Relaxed crystal structures

Zr2CoAl8 (P4/mmm), relaxed in r2SCAN:
{"group": "P4/mmm", "cell": {"a": 4.089, "c": 10.754}, "sites": [["Zr", "2g", 0, 0, 0.3108], ["Co", "1a", 0, 0, 0], ["Al", "2e", 0, 0.5, 0.5], ["Al", "2h", 0.5, 0.5, 0.308], ["Al", "4i", 0, 0.5, 0.1194]]}

Y2CoAl8 (P4/mmm), relaxed in r2SCAN:
{"group": "P4/mmm", "cell": {"a": 4.201, "c": 11.095}, "sites": [["Y", "2g", 0, 0, 0.3066], ["Co", "1a", 0, 0, 0], ["Al", "2e", 0, 0.5, 0.5], ["Al", "2h", 0.5, 0.5, 0.3051], ["Al", "4i", 0, 0.5, 0.1155]]}

Ti2CoAl8 (P4/mmm), relaxed in r2SCAN:
{"group": "P4/mmm", "cell": {"a": 4.006, "c": 10.439}, "sites": [["Ti", "2g", 0, 0, 0.3125], ["Co", "1a", 0, 0, 0], ["Al", "2e", 0, 0.5, 0.5], ["Al", "2h", 0.5, 0.5, 0.3114], ["Al", "4i", 0, 0.5, 0.1246]]}

Hf2CoAl8 (P4/mmm), relaxed in r2SCAN:
{"group": "P4/mmm", "cell": {"a": 4.074, "c": 10.676}, "sites": [["Hf", "2g", 0, 0, 0.3107], ["Co", "1a", 0, 0, 0], ["Al", "2e", 0, 0.5, 0.5], ["Al", "2h", 0.5, 0.5, 0.3084], ["Al", "4i", 0, 0.5, 0.1206]]}

Sr2CoAl8 (P4/mmm), relaxed in r2SCAN:
{"group": "P4/mmm", "cell": {"a": 4.334, "c": 11.529}, "sites": [["Sr", "2g", 0, 0, 0.3035], ["Co", "1a", 0, 0, 0], ["Al", "2e", 0, 0.5, 0.5], ["Al", "2h", 0.5, 0.5, 0.2989], ["Al", "4i", 0, 0.5, 0.1109]]}

Mg2CoAl8 (P4/mmm), relaxed in r2SCAN:
{"group": "P4/mmm", "cell": {"a": 4.091, "c": 10.813}, "sites": [["Mg", "2g", 0, 0, 0.3053], ["Co", "1a", 0, 0, 0], ["Al", "2e", 0, 0.5, 0.5], ["Al", "2h", 0.5, 0.5, 0.3095], ["Al", "4i", 0, 0.5, 0.1201]]}

Ta2CoAl8 (P4/mmm), relaxed in r2SCAN:
{"group": "P4/mmm", "cell": {"a": 4.019, "c": 10.439}, "sites": [["Ta", "2g", 0, 0, 0.311], ["Co", "1a", 0, 0, 0], ["Al", "2e", 0, 0.5, 0.5], ["Al", "2h", 0.5, 0.5, 0.3142], ["Al", "4i", 0, 0.5, 0.1241]]}
